Relaxed crystal structures

YCuCl4 (I41/a), relaxed in r2SCAN:
{"group": "I4_1/a", "origin": 2, "cell": {"a": 6.345, "c": 13.137}, "sites": [["Cu", "4a", 0, 0.25, 0.125], ["Y", "4b", 0, 0.25, 0.625], ["Cl", "16f", 0.1674, 0.9694, 0.204]]}

Cu2ZrCl6 (C2), relaxed in r2SCAN:
{"group": "C2", "cell": {"a": 6.657, "b": 10.879, "c": 5.981, "beta": 94.55}, "sites": [["Zr", "2a", 0, 0, 0], ["Cu", "4c", 0.8405, 0.1753, 0.3571], ["Cl", "4c", 0.1563, 0.8519, 0.2652], ["Cl", "4c", 0.163, 0.1763, 0.2421], ["Cl", "4c", 0.6936, 0.005, 0.2122]]}

LaCuI4 (I41/a), relaxed in r2SCAN:
{"group": "I4_1/a", "origin": 2, "cell": {"a": 7.361, "c": 15.781}, "sites": [["Cu", "4a", 0, 0.25, 0.125], ["La", "4b", 0, 0.25, 0.625], ["I", "16f", 0.1623, 0.9826, 0.2049]]}

LaBr3 (P63/m), no spin, relaxed in r2SCAN:
{"group": "P6_3/m", "cell": {"a": 8.067, "c": 4.511}, "sites": [["La", "2c", "1/3", "2/3", 0.25], ["Br", "6h", 0.3878, 0.3007, 0.25]]}

CuGaCl4 (C2221), relaxed in r2SCAN:
{"group": "C222_1", "cell": {"a": 8.834, "b": 8.744, "c": 7.914}, "sites": [["Ga", "4a", 0.3413, 0, 0], ["Cu", "4b", 0, 0.1671, 0.25], ["Cl", "8c", 0.2053, -0.0024, 0.2318], ["Cl", "8c", 0.486, 0.2055, 0.0013]]}

CuAlI4 (I-4), relaxed in r2SCAN:
{"group": "I-4", "cell": {"a": 6.311, "c": 11.407}, "sites": [["Cu", "2a", 0, 0, 0], ["Al", "2c", 0, 0.5, 0.25], ["I", "8g", 0.2337, 0.2582, 0.1241]]}
